Relaxed structures: CdGa4Bi4S

In CdGa4Bi4S, one Ga atom in 12 (site 4 of 4) was replaced by Zn, Ge or Hg. All runs used one cell of 30 atoms, in which the atoms and the lattice relaxed.

CdGa4Bi4S (Cm), relaxed in GAM (VASP):
{"group": "Cm", "cell": {"a": 8.034, "b": 4.64, "c": 18.842, "beta": 98.23}, "sites": [["Bi", "2a", 0.0533, 0, 0.1592], ["Bi", "2a", 0.2585, 0, 0.7748], ["Bi", "2a", 0.3563, 0.5, 0.5697], ["Bi", "2a", 0.4549, 0, 0.3644], ["Cd", "2a", 0.4991, 0.5, 0.9993], ["Ga", "2a", 0.1091, 0.5, 0.827], ["Ga", "2a", 0.2071, 0, 0.6215], ["Ga", "2a", 0.3055, 0.5, 0.4163], ["Ga", "2a", 0.4042, 0, 0.2108], ["S", "2a", 0.1507, 0.5, 0.9534]]}

CdGa4Bi4S (Cm), relaxed in r2SCAN (our DFT code):
{"group": "Cm", "cell": {"a": 7.681, "b": 4.449, "c": 18.194, "beta": 98.08}, "sites": [["Bi", "2a", 0.0534, 0, 0.1596], ["Bi", "2a", 0.2581, 0, 0.7737], ["Bi", "2a", 0.355, 0.5, 0.569], ["Bi", "2a", 0.4547, 0, 0.364], ["Cd", "2a", 0.4996, 0.5, 0.0001], ["Ga", "2a", 0.1092, 0.5, 0.8257], ["Ga", "2a", 0.2066, 0, 0.6214], ["Ga", "2a", 0.3064, 0.5, 0.4165], ["Ga", "2a", 0.4049, 0, 0.2115], ["S", "2a", 0.151, 0.5, 0.9548]]}

CdGa4Bi4S (Cm), relaxed in HSE06 (our DFT code):
{"group": "Cm", "cell": {"a": 7.625, "b": 4.46, "c": 18.275, "beta": 97.99}, "sites": [["Bi", "2a", 0.0541, 0, 0.1598], ["Bi", "2a", 0.2547, 0, 0.7736], ["Bi", "2a", 0.3543, 0.5, 0.5687], ["Bi", "2a", 0.4529, 0, 0.3634], ["Cd", "2a", 0.0002, 0, 0.001], ["Ga", "2a", 0.1079, 0.5, 0.826], ["Ga", "2a", 0.2085, 0, 0.6216], ["Ga", "2a", 0.3079, 0.5, 0.4164], ["Ga", "2a", 0.408, 0, 0.2113], ["S", "2a", 0.1504, 0.5, 0.9546]]}

Zn substituting for Ga (site 4 of 4) in CdGa4Bi4S (Cm), 1 in 12, relaxed in PBEsol (our DFT code):
30
Lattice="-0.0033 -7.6242 -0.0146 -6.5979 3.8093 0.0293 2.2588 -1.3041 -17.9703" pbc="T T T"
Bi 0.044 -5.113 -15.134
Bi -2.151 -1.297 -15.119
Bi -4.347 2.51 -15.113
Ga 0.057 -2.572 -14.154
Ga -4.345 -2.578 -14.139
Ga -2.144 1.238 -14.128
Bi -4.36 -2.583 -11.417
Bi 0.054 -2.557 -11.432
Bi -2.177 1.257 -11.407
Ga -2.133 -3.825 -10.434
Ga -4.355 -0.055 -10.419
Ga 0.029 -0.017 -10.443
Bi -2.239 -3.845 -7.716
Bi -4.391 0.046 -7.701
Bi 0.049 -0.028 -7.72
Ga 0.019 -5.093 -6.856
Ga -2.18 -1.285 -6.841
Zn -4.381 2.53 -6.743
Bi 0.016 -5.092 -4.107
Bi -2.184 -1.283 -4.093
Bi -4.384 2.531 -4.078
Ga -4.375 -2.572 -3.109
Ga 0.037 -2.549 -3.123
Ga -2.186 1.262 -3.115
S -4.408 -2.528 -0.772
S -0.018 -2.543 -0.787
S -2.2 1.27 -0.777
Cd -2.215 -3.814 -0.031
Cd -4.406 0.011 -0.017
Cd -0.001 0.001 -0.037

Zn substituting for Ga (site 4 of 4) in CdGa4Bi4S (Cm), 1 in 12, relaxed in GAM (VASP):
30
Lattice="-0.0033 -7.9931 -0.0092 -6.9172 3.9937 0.0183 2.3432 -1.3529 -18.7608" pbc="T T T"
Bi 0.027 -5.348 -15.788
Bi -2.276 -1.349 -15.778
Bi -4.579 2.644 -15.774
Ga -4.578 -2.689 -14.778
Ga 0.036 -2.684 -14.787
Ga -2.271 1.311 -14.771
Bi -4.588 -2.695 -11.928
Bi 0.037 -2.672 -11.937
Bi -2.298 1.326 -11.921
Ga -2.256 -4 -10.9
Ga -4.584 -0.046 -10.891
Ga 0.011 -0.007 -10.911
Bi -2.336 -4.016 -8.06
Bi -4.611 0.032 -8.051
Bi 0.026 -0.015 -8.065
Ga 0.016 -5.337 -7.146
Ga -2.291 -1.344 -7.137
Zn -4.596 2.654 -7.049
Bi 0.009 -5.335 -4.267
Bi -2.296 -1.34 -4.258
Bi -4.603 2.657 -4.242
Ga -4.591 -2.696 -3.23
Ga 0.036 -2.669 -3.24
Ga -2.298 1.327 -3.233
S -4.619 -2.651 -0.863
S -0.017 -2.667 -0.872
S -2.305 1.331 -0.865
Cd -2.319 -3.993 -0.02
Cd -4.622 0.005 -0.011
Cd -0.008 0.005 -0.021

Zn substituting for Ga (site 4 of 4) in CdGa4Bi4S (Cm), 1 in 12, relaxed in r2SCAN (our DFT code):
30
Lattice="-0.003 -7.6601 -0.0133 -6.6293 3.8274 0.0265 2.2637 -1.307 -18.0734" pbc="T T T"
Bi 0.041 -5.134 -15.205
Bi -2.166 -1.301 -15.192
Bi -4.372 2.524 -15.186
Ga -4.37 -2.587 -14.21
Ga 0.053 -2.582 -14.223
Ga -2.159 1.247 -14.2
Bi -4.385 -2.589 -11.477
Bi 0.047 -2.568 -11.49
Bi -2.188 1.263 -11.467
Ga -2.15 -3.843 -10.493
Ga -4.38 -0.049 -10.48
Ga 0.028 -0.016 -10.502
Bi -2.243 -3.859 -7.765
Bi -4.412 0.039 -7.752
Bi 0.044 -0.025 -7.768
Ga 0.02 -5.118 -6.895
Ga -2.19 -1.291 -6.881
Zn -4.4 2.54 -6.793
Bi 0.011 -5.113 -4.133
Bi -2.199 -1.286 -4.12
Bi -4.41 2.546 -4.11
Ga 0.032 -2.556 -3.154
Ga -4.402 -2.583 -3.141
Ga -2.204 1.273 -3.146
S -0.017 -2.556 -0.818
S -4.428 -2.54 -0.805
S -2.209 1.275 -0.809
Cd -2.224 -3.833 -0.017
Cd -4.425 0.01 -0.004
Cd 0.001 0 -0.023

Zn substituting for Ga (site 4 of 4) in CdGa4Bi4S (Cm), 1 in 12, relaxed in HSE06 (our DFT code):
30
Lattice="-0.0141 -7.661 0.0041 -6.6135 3.8183 -0.0082 2.1871 -1.2627 -18.144" pbc="T T T"
Bi -0.025 -5.101 -15.263
Bi -2.223 -1.27 -15.267
Bi -4.42 2.552 -15.281
Ga -4.418 -2.564 -14.289
Ga -0.002 -2.553 -14.285
Ga -2.207 1.274 -14.282
Bi -4.435 -2.572 -11.548
Bi -0.004 -2.535 -11.543
Bi -2.239 1.293 -11.543
Ga -2.204 -3.812 -10.553
Ga -4.428 -0.028 -10.557
Ga -0.036 0.021 -10.555
Bi -2.251 -3.851 -7.822
Bi -4.418 0.032 -7.826
Bi 0.031 -0.018 -7.824
Ga -0.007 -5.109 -6.894
Ga -2.206 -1.282 -6.898
Zn -4.406 2.544 -6.819
Bi -0.017 -5.103 -4.131
Bi -2.217 -1.276 -4.135
Bi -4.418 2.551 -4.128
Ga -4.423 -2.574 -3.165
Ga 0.003 -2.544 -3.16
Ga -2.223 1.284 -3.165
S -0.022 -2.557 -0.826
S -4.424 -2.546 -0.83
S -2.202 1.271 -0.831
Cd -2.228 -3.834 -0.004
Cd -4.421 0.004 -0.008
Cd -0.001 0 -0.01

Ge substituting for Ga (site 4 of 4) in CdGa4Bi4S (Cm), 1 in 12, relaxed in PBEsol (our DFT code):
30
Lattice="0.0044 -7.7157 -0.0003 -6.6886 3.8617 0.0005 2.2306 -1.2878 -17.784" pbc="T T T"
Bi 0.008 -5.145 -14.947
Bi -2.225 -1.288 -14.947
Bi -4.462 2.576 -14.933
Ga -4.453 -2.565 -14.051
Ga -0.001 -2.577 -14.052
Ga -2.226 1.285 -14.061
Bi -4.45 -2.561 -11.305
Bi -0.002 -2.582 -11.305
Bi -2.217 1.28 -11.315
Ga -2.236 -3.869 -10.436
Ga -4.452 0.017 -10.436
Ga 0.016 -0.009 -10.442
Bi -2.192 -3.834 -7.678
Bi -4.46 -0.039 -7.677
Bi -0.048 0.027 -7.681
Ge -4.467 2.579 -6.764
Ga -0.002 -5.14 -6.682
Ga -2.234 -1.282 -6.681
Bi 0.013 -5.148 -3.964
Bi -2.22 -1.291 -3.964
Bi -4.449 2.568 -3.99
Ga -4.45 -2.567 -3.093
Ga 0.002 -2.578 -3.093
Ga -2.215 1.279 -3.092
S -4.459 -2.574 -0.77
S 0.004 -2.567 -0.77
S -2.247 1.297 -0.768
Cd -2.228 -3.849 -0.016
Cd -4.465 0 -0.016
Cd -0.013 0.008 0

Ge substituting for Ga (site 4 of 4) in CdGa4Bi4S (Cm), 1 in 12, relaxed in GAM (VASP):
30
Lattice="0.0048 -8.0686 0 -6.9948 4.0385 0 2.3315 -1.3461 -18.5919" pbc="T T T"
Cd 2.323 -1.341 -18.581
Bi 0.01 -5.382 -15.624
Bi -2.324 -1.348 -15.624
Bi -4.662 2.692 -15.607
Ga -4.654 -2.682 -14.697
Ga 0.001 -2.697 -14.697
Ga -2.323 1.341 -14.699
Bi -4.655 -2.679 -11.813
Bi -0.002 -2.698 -11.813
Bi -2.322 1.341 -11.818
Ga -2.342 -4.043 -10.905
Ga -4.659 0.019 -10.905
Ga 0.016 -0.009 -10.911
Bi -2.313 -4.022 -8.007
Bi -4.663 -0.016 -8.007
Bi -0.025 0.015 -8.012
Ga -0.002 -5.377 -6.974
Ga -2.334 -1.34 -6.974
Ge -4.67 2.696 -7.042
Bi -4.659 2.69 -4.167
Bi 0.009 -5.381 -4.139
Bi -2.325 -1.348 -4.139
Ga -4.658 -2.677 -3.225
Ga -0.006 -2.697 -3.225
Ga -2.319 1.339 -3.228
S -4.659 -2.691 -0.873
S 0.006 -2.688 -0.873
S -2.353 1.358 -0.874
Cd -2.337 -4.03 -0.009
Cd -4.669 0.008 -0.009

Ge substituting for Ga (site 4 of 4) in CdGa4Bi4S (Cm), 1 in 12, relaxed in r2SCAN (our DFT code):
30
Lattice="0.0037 -7.7488 -0.0002 -6.7163 3.8777 0.0004 2.2394 -1.2929 -17.8989" pbc="T T T"
Cd 2.228 -1.286 -17.891
Bi 0.007 -5.167 -15.034
Bi -2.235 -1.294 -15.034
Bi -4.479 2.586 -15.023
Ga -4.473 -2.577 -14.128
Ga -0.001 -2.587 -14.129
Ga -2.235 1.29 -14.136
Bi -4.471 -2.575 -11.371
Bi -0.001 -2.589 -11.371
Bi -2.231 1.288 -11.379
Ga -2.245 -3.882 -10.495
Ga -4.473 0.014 -10.495
Ga 0.011 -0.006 -10.499
Bi -2.2 -3.851 -7.722
Bi -4.477 -0.04 -7.722
Bi -0.044 0.025 -7.725
Ge -4.482 2.588 -6.802
Ga -0.001 -5.164 -6.728
Ga -2.241 -1.289 -6.728
Bi 0.009 -5.168 -4.001
Bi -2.232 -1.295 -4.001
Bi -4.47 2.581 -4.019
Ga -4.471 -2.574 -3.13
Ga -0.003 -2.59 -3.13
Ga -2.225 1.285 -3.129
S -4.477 -2.586 -0.806
S 0.005 -2.579 -0.806
S -2.253 1.301 -0.804
Cd -2.236 -3.867 -0.005
Cd -4.482 -0.001 -0.005

Ge substituting for Ga (site 4 of 4) in CdGa4Bi4S (Cm), 1 in 12, relaxed in HSE06 (our DFT code):
30
Lattice="-0.0223 -7.7504 -0.0094 -6.6786 3.8559 0.0187 2.2635 -1.3068 -17.9369" pbc="T T T"
Cd 0.038 -5.192 -17.917
Cd -2.186 -1.332 -17.908
Cd -4.412 2.547 -17.882
Bi 0.009 -5.181 -15.055
Bi -2.21 -1.312 -15.046
Bi -4.431 2.558 -15.015
Ga -4.435 -2.608 -14.169
Ga 0.019 -2.606 -14.178
Ga -2.19 1.264 -14.17
Bi -4.45 -2.601 -11.391
Bi 0.005 -2.596 -11.401
Bi -2.201 1.27 -11.388
Ga -2.228 -3.904 -10.514
Ga -4.434 -0.013 -10.505
Ga 0.043 -0.025 -10.511
Bi -2.215 -3.885 -7.728
Bi -4.444 -0.034 -7.718
Bi 0 0 -7.727
Ga 0.013 -5.179 -6.76
Ga -2.209 -1.316 -6.75
Ge -4.432 2.559 -6.782
Bi -0.016 -5.166 -4.028
Bi -2.235 -1.298 -4.018
Bi -4.456 2.573 -4.011
Ga -4.462 -2.581 -3.134
Ga -0.018 -2.596 -3.143
Ga -2.206 1.274 -3.139
S -4.466 -2.61 -0.812
S 0.005 -2.578 -0.821
S -2.236 1.291 -0.818

Hg substituting for Ga (site 4 of 4) in CdGa4Bi4S (Cm), 1 in 12, relaxed in PBEsol (our DFT code):
30
Lattice="-0.0057 -7.6607 -0.0124 -6.6259 3.8254 0.0248 2.2592 -1.3043 -18.0638" pbc="T T T"
Bi 0.031 -5.135 -15.207
Bi -2.169 -1.295 -15.195
Bi -4.368 2.522 -15.218
Ga 0.056 -2.573 -14.251
Ga -4.375 -2.597 -14.239
Ga -2.169 1.253 -14.211
Bi -4.382 -2.608 -11.514
Bi 0.062 -2.562 -11.527
Bi -2.199 1.27 -11.487
Ga -2.133 -3.829 -10.539
Ga -4.382 -0.074 -10.527
Ga 0.016 -0.009 -10.546
Bi -2.141 -3.792 -7.817
Bi -4.418 -0.085 -7.804
Bi -0.069 0.04 -7.82
Ga 0.015 -5.118 -6.837
Ga -2.191 -1.289 -6.825
Hg -4.402 2.542 -6.812
Bi 0.013 -5.116 -4.09
Bi -2.194 -1.288 -4.077
Bi -4.411 2.547 -3.993
Ga -4.397 -2.573 -3.088
Ga 0.024 -2.566 -3.1
Ga -2.194 1.267 -3.102
S -0.032 -2.564 -0.76
S -2.2 1.27 -0.759
S -4.427 -2.526 -0.748
Cd -2.235 -3.838 -0.015
Cd -4.425 0.019 -0.002
Cd 0.004 -0.002 -0.043

Hg substituting for Ga (site 4 of 4) in CdGa4Bi4S (Cm), 1 in 12, relaxed in GAM (VASP):
30
Lattice="-0.0064 -8.0354 -0.0064 -6.9493 4.0122 0.0128 2.3427 -1.3525 -18.8633" pbc="T T T"
Bi 0.014 -5.374 -15.872
Bi -2.295 -1.348 -15.865
Bi -4.607 2.66 -15.88
Ga -4.612 -2.706 -14.889
Ga 0.031 -2.689 -14.895
Ga -2.296 1.326 -14.873
Bi -4.618 -2.719 -12.036
Bi 0.04 -2.677 -12.043
Bi -2.329 1.345 -12.019
Ga -2.262 -4.004 -11.014
Ga -4.619 -0.063 -11.008
Ga -0.011 0.006 -11.031
Bi -2.252 -3.977 -8.167
Bi -4.637 -0.084 -8.161
Bi -0.089 0.051 -8.177
Ga 0.017 -5.363 -7.152
Ga -2.303 -1.356 -7.146
Hg -4.63 2.673 -7.091
Bi 0.017 -5.359 -4.26
Bi -2.306 -1.359 -4.253
Bi -4.637 2.677 -4.138
Ga -4.615 -2.696 -3.181
Ga 0.021 -2.691 -3.187
Ga -2.299 1.327 -3.248
S -2.302 1.329 -0.868
S -0.032 -2.693 -0.826
S -4.64 -2.649 -0.82
Cd -2.328 -4.029 0
Cd -4.63 0.008 0.006
Cd -0.023 0.013 -0.013

Hg substituting for Ga (site 4 of 4) in CdGa4Bi4S (Cm), 1 in 12, relaxed in r2SCAN (our DFT code):
30
Lattice="-0.006 -7.6974 -0.0104 -6.6572 3.8435 0.0208 2.2614 -1.3056 -18.1715" pbc="T T T"
Bi 0.025 -5.156 -15.283
Bi -2.185 -1.298 -15.273
Bi -4.395 2.538 -15.296
Ga -4.402 -2.605 -14.313
Ga 0.05 -2.583 -14.323
Ga -2.186 1.262 -14.288
Bi -4.409 -2.615 -11.577
Bi 0.054 -2.572 -11.588
Bi -2.214 1.278 -11.552
Ga -2.151 -3.845 -10.601
Ga -4.409 -0.068 -10.59
Ga 0.011 -0.006 -10.609
Bi -2.15 -3.809 -7.868
Bi -4.44 -0.087 -7.858
Bi -0.07 0.04 -7.872
Ga 0.015 -5.144 -6.887
Ga -2.201 -1.294 -6.877
Hg -4.42 2.552 -6.847
Bi 0.007 -5.137 -4.123
Bi -2.211 -1.291 -4.113
Bi -4.437 2.562 -4.012
Ga -4.426 -2.579 -3.121
Ga 0.015 -2.575 -3.132
Ga -2.209 1.275 -3.134
S -0.034 -2.579 -0.791
S -4.447 -2.536 -0.781
S -2.206 1.274 -0.791
Cd -2.244 -3.857 -0.001
Cd -4.445 0.018 0.01
Cd -6.651 3.84 -0.007

Hg substituting for Ga (site 4 of 4) in CdGa4Bi4S (Cm), 1 in 12, relaxed in HSE06 (our DFT code):
30
Lattice="-0.0176 -7.6973 0.0042 -6.6396 3.8334 -0.0083 2.1957 -1.2677 -18.2278" pbc="T T T"
Cd -0.05 -5.123 -18.214
Cd -2.246 -1.259 -18.218
Bi -4.433 2.559 -15.365
Bi -0.03 -5.127 -15.327
Bi -2.232 -1.275 -15.331
Ga -4.431 -2.59 -14.379
Ga 0.01 -2.565 -14.375
Ga -2.215 1.279 -14.36
Bi -4.456 -2.595 -11.631
Bi 0.002 -2.541 -11.627
Bi -2.258 1.304 -11.617
Ga -2.201 -3.824 -10.658
Ga -4.446 -0.045 -10.662
Ga -0.043 0.025 -10.66
Bi -2.163 -3.808 -7.917
Bi -4.441 -0.086 -7.921
Bi -0.068 0.039 -7.919
Ga -0.016 -5.135 -6.883
Ga -2.218 -1.283 -6.887
Hg -4.421 2.553 -6.863
Bi -0.021 -5.128 -4.117
Bi -2.227 -1.282 -4.121
Bi -4.435 2.561 -4.033
Ga -4.443 -2.574 -3.143
Ga -0.01 -2.562 -3.139
Ga -2.223 1.283 -3.142
S -0.038 -2.577 -0.802
S -4.444 -2.542 -0.806
S -2.201 1.271 -0.805
Cd -6.636 3.831 -0.016
